Relaxed crystal structures

Cs2AgBiBr6 (Fm-3m), relaxed in PBE:
{"group": "Fm-3m", "cell": {"a": 11.478}, "sites": [["Cs", "8c", 0.25, 0.25, 0.25], ["Bi", "4a", 0, 0, 0], ["Ag", "4b", 0.5, 0.5, 0.5], ["Br", "24e", 0.2513, 0, 0]]}

Cs2AgNbSe4 (Fddd), relaxed in PBE:
{"group": "Fddd", "origin": 1, "cell": {"a": 6.112, "b": 14.992, "c": 25.92}, "sites": [["Nb", "8a", 0, 0, 0], ["Ag", "8b", 0, 0, 0.5], ["Cs", "16g", 0, 0, 0.3222], ["Se", "32h", 0.2209, 0.0967, 0.0548]]}

Cs2Ag2TiSe4 (P42/mcm), relaxed in PBE:
{"group": "P4_2/mcm", "cell": {"a": 6.296, "c": 14.465}, "sites": [["Ti", "2b", 0, 0, 0.25], ["Ag", "4e", 0, 0.5, 0.25], ["Se", "8o", 0.2185, 0.2185, 0.1485], ["Cs", "4j", 0.2648, 0.2648, 0.5]]}

Cs2Ag2HfTe4 (P42/mcm), relaxed in PBE:
{"group": "P4_2/mcm", "cell": {"a": 6.656, "c": 15.589}, "sites": [["Hf", "2b", 0, 0, 0.25], ["Ag", "4e", 0, 0.5, 0.25], ["Te", "8o", 0.2369, 0.2369, 0.1462], ["Cs", "4j", 0.2568, 0.2568, 0.5]]}

Rb3Ag3As2 (R-3m), relaxed in PBE:
{"group": "R-3m", "cell": {"a": 6.312, "c": 21.837}, "sites": [["Ag", "9e", 0.5, 0, 0], ["As", "6c", 0, 0, 0.2505], ["Rb", "6c", 0, 0, 0.0908], ["Rb", "3b", 0, 0, 0.5]]}
